Relaxed structures from a DFT study of these cases:
- an O vacancy near the interface of amorphous Al2O3 on bixbyite In2O3(001)
- an O vacancy with added H near the interface of amorphous Al2O3 on bixbyite In2O3(001)

They can include metastable forms and reference structures, such as a clean host or a free molecule. Learned potentials proposed many of the starting structures, and made any amorphous part.

A periodic cell (Al44HIn48O138, charge -1), relaxed in HSE06:
231
Lattice="10.1571 0 0 0 10.1571 0 0 0 26.5713" pbc="T T T"
O 8.782 6.334 0.004
O 6.508 4.034 0.119
O 3.869 9.507 0.303
O 2.011 4.63 0.39
In 2.674 7.817 0.942
In 0.202 9.85 1.047
In 7.906 2.679 1.064
In 0.074 4.946 1.081
In 7.585 7.767 1.149
In 5.288 0.59 1.193
In 2.702 2.785 1.184
In 5.32 5.429 1.226
O 9.312 1.238 2.094
O 6.278 9.103 2.129
O 4.196 4.038 2.224
O 1.139 6.429 2.188
O 3.979 6.8 2.313
O 1.703 9.191 2.42
O 3.663 1.345 2.526
O 8.734 4.118 2.47
O 6.764 6.337 2.516
O 9.046 8.678 2.49
O 6.497 1.739 2.595
O 1.38 3.59 2.684
In 7.803 0.133 3.307
In 2.623 5.238 3.278
In 0.46 7.776 3.648
In 4.91 2.68 3.731
In 9.97 2.664 3.668
In 5.5 7.762 3.65
In 2.66 0.165 3.973
In 7.781 5.222 4.037
O 1.339 1.696 4.84
O 6.433 3.678 4.817
O 9.092 6.803 4.803
O 3.997 8.728 4.753
O 6.777 9.192 4.848
O 8.734 1.272 4.861
O 3.649 4.138 4.894
O 1.727 6.352 4.885
O 9.196 4.034 5.247
O 6.308 6.439 5.224
O 1.247 9.111 5.209
O 4.095 1.338 5.263
In 0.147 0.496 6.213
In 2.681 2.71 6.208
In 7.77 2.698 6.215
In 5.208 4.898 6.219
In 0.153 5.587 6.207
In 2.665 7.775 6.202
In 7.743 7.779 6.195
In 5.221 9.968 6.193
O 6.335 1.362 7.174
O 1.264 4.052 7.2
O 4.093 6.438 7.194
O 9.173 9.123 7.168
O 6.79 4.126 7.548
O 8.727 6.367 7.548
O 3.638 9.204 7.538
O 1.714 1.288 7.581
O 9.113 1.73 7.631
O 1.33 6.818 7.644
O 6.403 8.755 7.615
O 4.02 3.667 7.664
In 7.749 0.169 8.39
In 2.678 5.248 8.424
In 4.858 7.796 8.741
In 9.945 7.789 8.75
In 0.497 2.707 8.753
In 5.57 2.709 8.763
In 2.677 0.17 9.098
In 7.766 5.251 9.08
O 6.411 6.83 9.829
O 6.791 1.293 9.929
O 4.017 1.737 9.924
O 9.116 3.67 9.86
O 1.326 8.764 9.883
O 8.723 9.217 9.921
O 1.708 4.134 9.974
O 3.631 6.393 9.956
O 1.254 1.369 10.348
O 6.368 4.074 10.291
O 9.191 6.439 10.321
O 4.085 9.16 10.308
In 5.195 0.541 11.318
In 2.681 2.692 11.338
In 7.782 2.721 11.271
In 0.139 4.888 11.296
In 5.247 5.615 11.272
In 2.684 7.829 11.297
In 7.726 7.8 11.269
In 0.121 10.004 11.294
O 4.133 4.05 12.159
O 6.295 9.15 12.217
O 1.237 6.436 12.348
O 9.174 1.377 12.367
O 6.418 1.822 12.622
O 8.752 4.128 12.625
O 6.8 6.376 12.594
O 9.1 8.778 12.62
O 1.353 3.658 12.736
O 4.032 6.881 12.677
O 1.686 9.201 12.651
O 3.622 1.315 12.834
In 7.676 0.136 13.426
In 2.736 5.279 13.385
In 0.399 7.763 13.793
In 4.921 2.736 13.855
In 9.996 2.732 13.91
In 5.525 7.745 13.928
In 7.875 5.314 14.143
In 2.567 0.067 14.284
O 3.807 4.232 14.8
O 8.925 6.987 14.844
O 7.001 8.948 14.866
O 4.181 9.058 14.968
O 1.061 1.418 15.074
O 6.718 3.574 15.078
O 8.679 1.129 15.19
O 5.806 1.243 15.191
O 6.118 6.136 15.243
O 9.345 4.163 15.314
O 2.168 6.289 15.255
O 1.107 8.921 15.422
Al 7.254 2.005 15.781
Al 8.021 8.07 15.944
Al 4.788 0.136 16.083
Al 10.153 0.179 16.093
O 3.344 1.155 16.239
Al 6.054 4.74 16.268
Al 3.064 4.917 16.284
O 1.601 3.863 16.398
Al 1.925 2.089 16.73
Al 0.05 4.751 16.718
Al 1.682 7.259 16.702
O 9.156 9.063 16.912
O 4.643 4.094 17.113
O 0.11 6.481 17.18
O 7.49 4.867 17.395
O 7.097 7.595 17.354
O 0.65 1.073 17.536
O 7.295 2.068 17.54
O 2.862 6.1 17.646
O 5.601 9.889 17.565
O 1.473 8.477 18.036
O 9.774 3.913 18.31
Al 8.01 3.449 18.432
Al 7.629 6.315 18.405
Al 9.87 8.168 18.373
O 2.458 2.79 18.452
Al 4.18 3.203 18.561
Al 5.88 8.294 18.577
Al 6.507 0.817 18.716
O 4.158 8.001 18.941
Al 0.777 0.722 19.294
O 5.003 1.804 19.35
Al 1.111 3.596 19.361
Al 3.394 6.233 19.404
O 6.237 6.596 19.382
Al 2.623 8.725 19.37
O 8.93 6.967 19.454
O 6.836 9.413 19.596
O 9.742 9.564 19.594
O 2.478 0.281 19.75
O 6.954 3.934 19.725
O 4.3 4.564 19.658
O 7.712 1.466 19.994
O 0.329 2.212 20.196
O 1.883 4.893 20.24
O 2.157 7.326 20.31
Al 5.973 5.348 20.61
Al 8.255 9.879 20.667
Al 3.981 1.023 20.791
Al 6.558 2.588 20.926
O 4.351 6.303 21.183
Al 8.607 6.817 21.272
Al 3.738 4.219 21.406
O 3.124 2.479 21.528
Al 1.704 6.166 21.639
O 5.589 1.257 21.715
Al 9.371 2.311 21.661
O 7.342 5.712 21.743
O 3.808 9.519 21.748
O 5.496 3.966 21.783
O 7.925 8.4 21.808
O 9.213 0.577 22.013
O 10.091 6.162 22.027
O 7.828 2.985 22.1
Al 4.017 7.747 22.192
H 1.354 9.444 22.242
O 0.207 3.499 22.529
O 2.576 4.709 22.663
Al 1.891 2.992 22.917
O 2.465 7.297 22.88
Al 6.969 4.249 23.086
Al 2.728 10.144 23.082
O 1.483 1.284 23.295
Al 0.159 10.153 23.307
Al 6.962 8.299 23.353
Al 5.683 1.166 23.469
Al 9.984 5.022 23.451
O 5.246 7.719 23.494
O 4.05 0.882 24.036
O 0.069 8.529 24.042
O 6.876 10.017 23.977
O 6.146 2.72 24.139
O 8.448 4.697 24.185
O 6.122 5.363 24.19
O 7.931 7.373 24.471
Al 1.734 7.722 24.5
O 0.853 5.96 24.62
O 2.459 9.351 24.621
O 1.644 3.38 24.686
O 9.501 1.01 24.757
Al 4.841 6.387 24.882
Al 7.953 0.337 25.338
Al 2.342 4.994 25.279
Al 7.481 5.797 25.283
O 4.128 4.643 25.389
Al 9.446 7.761 25.445
Al 0.497 2.234 25.461
O 3.129 6.839 25.465
Al 5.292 3.308 25.553
Al 3.225 0.473 25.654
O 6.018 6.742 26.298
O 8.585 9.139 26.337
O 4.244 2.03 26.388
O 0.865 8.118 26.415
O 1.627 1.211 26.484
O 6.974 1.164 26.498
O 9.65 3.197 26.544

A periodic cell (Al44In48O138), relaxed in r2SCAN:
230
Lattice="10.1571 0 0 0 10.1571 0 0 0 26.5713" pbc="T T T"
O 1.601 1.311 0.056
O 6.482 4.075 0.11
O 1.973 4.529 0.265
O 3.905 9.561 0.361
In 2.725 7.844 0.962
In 7.897 2.748 1.105
In 0.11 5.011 1.104
In 7.617 7.802 1.144
In 0.238 9.884 1.058
In 5.328 0.637 1.228
In 2.72 2.821 1.266
In 5.379 5.486 1.28
O 9.33 1.292 2.089
O 6.33 9.148 2.136
O 4.22 4.084 2.232
O 1.238 6.476 2.156
O 4.037 6.845 2.356
O 1.743 9.218 2.411
O 8.753 4.176 2.482
O 6.824 6.388 2.536
O 9.098 8.705 2.469
O 3.7 1.384 2.553
O 6.528 1.796 2.617
O 1.384 3.691 2.697
In 7.845 0.166 3.317
In 2.682 5.295 3.33
In 0.5 7.803 3.65
In 9.992 2.711 3.682
In 5.544 7.811 3.677
In 4.941 2.719 3.768
In 2.689 0.195 3.992
In 7.812 5.263 4.069
O 1.367 1.739 4.831
O 6.463 3.718 4.831
O 9.127 6.847 4.804
O 4.021 8.764 4.767
O 8.761 1.306 4.868
O 3.677 4.175 4.913
O 1.747 6.395 4.894
O 6.813 9.232 4.857
O 6.334 6.476 5.243
O 1.27 9.147 5.208
O 4.116 1.372 5.283
O 9.226 4.065 5.264
In 0.17 0.527 6.222
In 2.7 2.737 6.228
In 7.795 2.727 6.233
In 5.237 4.935 6.248
In 0.175 5.619 6.227
In 2.686 7.813 6.224
In 7.772 7.812 6.213
In 5.243 9.998 6.213
O 6.355 1.392 7.175
O 1.281 4.077 7.213
O 4.111 6.47 7.204
O 9.204 9.146 7.178
O 1.732 1.308 7.586
O 9.132 1.753 7.64
O 6.811 4.151 7.56
O 8.743 6.387 7.554
O 6.423 8.778 7.627
O 3.656 9.237 7.552
O 4.036 3.693 7.677
O 1.353 6.846 7.657
In 7.772 0.188 8.4
In 2.693 5.267 8.441
In 0.513 2.724 8.768
In 5.579 2.723 8.771
In 4.877 7.818 8.758
In 9.96 7.806 8.766
In 2.682 0.186 9.114
In 7.781 5.269 9.094
O 6.427 6.843 9.832
O 6.8 1.297 9.927
O 4.021 1.757 9.932
O 9.127 3.688 9.858
O 1.338 8.774 9.898
O 8.732 9.232 9.94
O 1.727 4.146 9.999
O 3.645 6.397 9.971
O 6.365 4.08 10.302
O 9.212 6.454 10.334
O 4.087 9.165 10.324
O 1.253 1.38 10.366
In 5.203 0.543 11.313
In 7.796 2.725 11.26
In 0.155 4.9 11.315
In 5.253 5.619 11.28
In 2.68 7.826 11.31
In 7.742 7.803 11.281
In 0.127 10.001 11.317
In 2.681 2.697 11.357
O 4.138 4.053 12.214
O 6.29 9.141 12.218
O 9.182 1.377 12.371
O 1.25 6.436 12.364
O 6.429 1.822 12.599
O 8.759 4.127 12.609
O 6.809 6.371 12.588
O 4.027 6.881 12.685
O 9.105 8.773 12.659
O 1.678 9.189 12.679
O 3.617 1.317 12.84
O 1.394 3.667 12.795
In 7.671 0.141 13.423
In 2.758 5.291 13.441
In 4.932 2.746 13.82
In 0.409 7.734 13.836
In 9.988 2.726 13.9
In 5.518 7.756 13.91
In 7.866 5.311 14.141
In 2.555 0.067 14.285
O 4.026 4.406 14.904
O 8.912 6.983 14.874
O 6.966 8.977 14.874
O 6.696 3.56 15.034
O 4.153 9.028 14.983
O 5.791 1.234 15.125
O 1.028 1.395 15.077
O 8.657 1.119 15.21
O 6.147 6.191 15.238
O 9.358 4.196 15.256
O 2.091 6.256 15.277
O 1.131 8.886 15.496
Al 7.219 1.993 15.765
Al 7.96 8.054 15.925
Al 4.774 0.15 16.03
Al 10.109 0.143 16.093
Al 5.839 4.713 16.12
O 3.333 1.166 16.185
Al 3.064 4.947 16.35
O 1.623 3.862 16.413
Al 1.899 2.046 16.712
Al 0.045 4.763 16.667
Al 1.707 7.306 16.724
O 9.112 9.016 16.908
O 4.579 4.059 17.219
O 0.137 6.471 17.215
O 7.322 4.865 17.294
O 6.997 7.638 17.344
O 0.627 0.999 17.526
O 7.199 2.057 17.527
O 5.589 9.981 17.523
O 3.043 6.24 17.611
O 9.614 3.754 18.081
O 1.413 8.43 18.151
Al 7.868 3.495 18.313
Al 7.397 6.272 18.327
Al 9.79 8.052 18.34
O 2.373 2.665 18.443
Al 5.835 8.441 18.462
Al 4.046 3.191 18.643
Al 6.462 0.86 18.73
O 4.171 8.19 18.943
Al 0.88 3.415 19.153
O 5.895 6.42 19.198
Al 0.718 0.584 19.267
Al 3.872 6.382 19.312
O 4.952 1.816 19.42
O 8.711 6.901 19.396
Al 2.583 8.681 19.451
O 6.778 9.416 19.583
O 9.668 9.442 19.619
O 6.883 3.928 19.702
O 2.385 0.222 19.847
O 4.012 4.554 19.767
O 1.202 4.861 19.896
O 7.678 1.441 20.035
O 0.214 2.077 20.113
O 2.394 7.189 20.387
Al 6.012 5.335 20.669
Al 8.194 9.839 20.666
Al 3.958 0.981 20.856
Al 6.518 2.572 20.935
Al 1.489 5.897 21.198
Al 8.579 6.814 21.232
O 4.584 6.356 21.251
Al 9.281 2.247 21.55
Al 3.784 4.2 21.52
O 3.154 2.488 21.593
O 7.372 5.687 21.73
O 3.896 9.518 21.699
O 5.585 1.264 21.766
O 5.51 3.961 21.817
O 7.872 8.375 21.789
O 9.159 0.526 22.035
O 10.069 6.192 21.977
O 7.807 2.981 22.088
Al 4.076 7.755 22.159
O 2.43 4.877 22.378
O 0.195 3.36 22.479
Al 1.808 2.678 22.786
O 1.549 0.848 22.864
Al 7.014 4.233 23.113
O 2.58 7.958 23.053
Al 2.905 9.817 23.25
Al 0.037 0.064 23.411
Al 10.056 4.987 23.357
Al 6.979 8.313 23.368
Al 5.721 1.146 23.505
O 5.277 7.746 23.531
O 0.075 8.563 23.982
O 6.956 10.036 23.995
O 4.132 0.711 24.112
O 8.522 4.706 24.146
O 6.163 2.717 24.157
O 6.18 5.372 24.205
O 1.716 3.171 24.532
O 0.967 5.907 24.507
O 7.959 7.381 24.466
Al 1.763 7.814 24.654
O 9.553 1.095 24.787
Al 4.88 6.427 24.881
O 2.239 9.567 24.885
O 4.096 4.65 25.165
Al 2.338 4.914 25.182
Al 7.543 5.793 25.279
Al 7.973 0.402 25.372
Al 9.439 7.805 25.422
Al 5.277 3.357 25.528
O 3.187 6.91 25.518
Al 0.506 2.322 25.582
Al 3.239 0.566 25.759
O 6.047 6.767 26.304
O 8.629 9.193 26.322
O 4.232 2.093 26.384
O 0.852 8.036 26.385
O 6.99 1.222 26.517
O 9.601 3.309 26.533
O 8.81 6.356 26.563
